Relaxed surfaces of Se2Pt4SiAs5 (P21)

Miller indices refer to the conventional cell with roughly a = 6.0 Å, b = 6.0 Å, c = 12.1 Å, beta = 89.8°. A slab's termination, or an adsorbate's site, needn't be the most stable one. Unless it was free, the lattice is the bulk crystal's, which may come from another functional.

A (001) slab with H added as an adsorbate (10 As, 1 H, 8 Pt, 4 Se and 2 Si atoms), relaxed in r2SCAN with the first 16 atoms held:
25
Lattice="6.0243 0 0 0 6.0358 0 0 0 24.693" pbc="T T F"
Se 2.292 3.572 5.841
Se 5.249 5.207 5.887
Pt 5.944 2.905 6.714
Pt 3.017 5.987 6.725
As 0.691 0.618 7.232
Si 3.682 2.244 7.241
As 0.746 3.615 8.929
As 3.769 5.24 8.934
Pt 3.061 2.914 9.524
Pt 0.045 5.949 9.575
As 2.354 0.629 10.282
As 5.351 2.224 10.285
As 2.339 3.685 11.908
As 5.366 5.279 11.911
Pt 3.057 5.995 12.618
Pt 0.049 2.995 12.669
As 0.763 0.676 13.243
As 3.738 2.306 13.298
Si 0.649 3.695 14.955
As 3.69 5.335 14.956
Pt 0.004 6.014 15.458
Pt 2.916 3.079 15.553
Se 2.23 0.749 16.295
Se 5.324 2.412 16.411
H 2.467 3.616 16.98

A (001) slab with S added as an adsorbate (10 As, 8 Pt, 1 S, 4 Se and 2 Si atoms), relaxed in r2SCAN with the first 16 atoms held:
25
Lattice="6.0243 0 0 0 6.0358 0 0 0 24.693" pbc="T T F"
Se 2.292 3.572 5.841
Se 5.249 5.207 5.887
Pt 5.944 2.905 6.714
Pt 3.017 5.987 6.725
As 0.691 0.618 7.232
Si 3.682 2.244 7.241
As 0.746 3.615 8.929
As 3.769 5.24 8.934
Pt 3.061 2.914 9.524
Pt 0.045 5.949 9.575
As 2.354 0.629 10.282
As 5.351 2.224 10.285
As 2.339 3.685 11.908
As 5.366 5.279 11.911
Pt 3.057 5.995 12.618
Pt 0.049 2.995 12.669
As 0.734 0.651 13.316
As 3.761 2.283 13.261
Si 0.756 3.558 14.885
As 3.73 5.299 14.932
Pt 2.966 3.024 15.519
Pt 0.113 5.799 15.531
Se 2.362 0.705 16.372
Se 5.284 2.631 16.556
S 5.794 4.596 17.544

A (001) slab with S added as an adsorbate (10 As, 8 Pt, 1 S, 4 Se and 2 Si atoms), relaxed in r2SCAN with the first 16 atoms held:
25
Lattice="6.0243 0 0 0 6.0358 0 0 0 24.693" pbc="T T F"
Se 2.292 3.572 5.841
Se 5.249 5.207 5.887
Pt 5.944 2.905 6.714
Pt 3.017 5.987 6.725
As 0.691 0.618 7.232
Si 3.682 2.244 7.241
As 0.746 3.615 8.929
As 3.769 5.24 8.934
Pt 3.061 2.914 9.524
Pt 0.045 5.949 9.575
As 2.354 0.629 10.282
As 5.351 2.224 10.285
As 2.339 3.685 11.908
As 5.366 5.279 11.911
Pt 3.057 5.995 12.618
Pt 0.049 2.995 12.669
As 0.748 0.661 13.267
As 3.756 2.291 13.286
As 3.711 5.31 14.922
Si 0.598 3.652 15.034
Pt 2.914 3.02 15.476
Pt 0.025 5.95 15.47
Se 2.284 0.717 16.296
Se 5.237 2.256 16.398
S 1.487 3.966 17.17

A (001) slab (10 As, 8 Pt, 4 Se and 2 Si atoms), relaxed in r2SCAN with the first 16 atoms held:
24
Lattice="6.0243 0 0 0 6.0358 0 0 0 24.693" pbc="T T F"
Se 2.292 3.572 5.841
Se 5.249 5.207 5.887
Pt 5.944 2.905 6.714
Pt 3.017 5.987 6.725
As 0.691 0.618 7.232
Si 3.682 2.244 7.241
As 0.746 3.615 8.929
As 3.769 5.24 8.934
Pt 3.061 2.914 9.524
Pt 0.045 5.949 9.575
As 2.354 0.629 10.282
As 5.351 2.224 10.285
As 2.339 3.685 11.908
As 5.366 5.279 11.911
Pt 3.057 5.995 12.618
Pt 0.049 2.995 12.669
As 0.756 0.668 13.258
As 3.757 2.294 13.264
Si 0.667 3.668 14.951
As 3.698 5.294 14.962
Pt 2.929 3.007 15.481
Pt 0.003 5.962 15.467
Se 2.232 0.705 16.309
Se 5.303 2.344 16.355

A (001) slab (10 As, 8 Pt, 4 Se and 2 Si atoms), relaxed in HSE06+D4 with the first 16 atoms held:
24
Lattice="6.0243 0 0 0 6.0358 0 0 0 24.693" pbc="T T F"
Se 2.292 3.572 5.841
Se 5.249 5.207 5.887
Pt 5.944 2.905 6.714
Pt 3.017 5.987 6.725
As 0.691 0.618 7.232
Si 3.682 2.244 7.241
As 0.746 3.615 8.929
As 3.769 5.24 8.934
Pt 3.061 2.914 9.524
Pt 0.045 5.949 9.575
As 2.354 0.629 10.282
As 5.351 2.224 10.285
As 2.339 3.685 11.908
As 5.366 5.279 11.911
Pt 3.057 5.995 12.618
Pt 0.049 2.995 12.669
As 0.764 0.677 13.219
As 3.769 2.287 13.227
Si 0.675 3.685 14.905
As 3.703 5.284 14.914
Pt 2.934 3.008 15.42
Pt 6.019 5.972 15.411
Se 2.219 0.721 16.192
Se 5.283 2.316 16.245

A (001) slab with H added as an adsorbate (10 As, 1 H, 8 Pt, 4 Se and 2 Si atoms), relaxed in HSE06+D4 with the first 16 atoms held:
25
Lattice="6.0243 0 0 0 6.0358 0 0 0 24.693" pbc="T T F"
Se 2.292 3.572 5.841
Se 5.249 5.207 5.887
Pt 5.944 2.905 6.714
Pt 3.017 5.987 6.725
As 0.691 0.618 7.232
Si 3.682 2.244 7.241
As 0.746 3.615 8.929
As 3.769 5.24 8.934
Pt 3.061 2.914 9.524
Pt 0.045 5.949 9.575
As 2.354 0.629 10.282
As 5.351 2.224 10.285
As 2.339 3.685 11.908
As 5.366 5.279 11.911
Pt 3.057 5.995 12.618
Pt 0.049 2.995 12.669
As 0.774 0.685 13.203
As 3.747 2.302 13.268
Si 0.649 3.715 14.904
As 3.686 5.339 14.91
Pt 6.019 0.007 15.403
Pt 2.916 3.087 15.492
Se 2.212 0.776 16.194
Se 5.306 2.415 16.327
H 2.451 3.631 16.909

A (001) slab with S added as an adsorbate (10 As, 8 Pt, 1 S, 4 Se and 2 Si atoms), relaxed in HSE06+D4 with the first 16 atoms held:
25
Lattice="6.0243 0 0 0 6.0358 0 0 0 24.693" pbc="T T F"
Se 2.292 3.572 5.841
Se 5.249 5.207 5.887
Pt 5.944 2.905 6.714
Pt 3.017 5.987 6.725
As 0.691 0.618 7.232
Si 3.682 2.244 7.241
As 0.746 3.615 8.929
As 3.769 5.24 8.934
Pt 3.061 2.914 9.524
Pt 0.045 5.949 9.575
As 2.354 0.629 10.282
As 5.351 2.224 10.285
As 2.339 3.685 11.908
As 5.366 5.279 11.911
Pt 3.057 5.995 12.618
Pt 0.049 2.995 12.669
As 3.774 2.272 13.22
As 0.74 0.662 13.282
Si 0.771 3.56 14.849
As 3.734 5.286 14.888
Pt 2.977 3.013 15.463
Pt 0.11 5.804 15.474
Se 2.352 0.702 16.285
Se 5.282 2.616 16.445
S 5.801 4.557 17.449
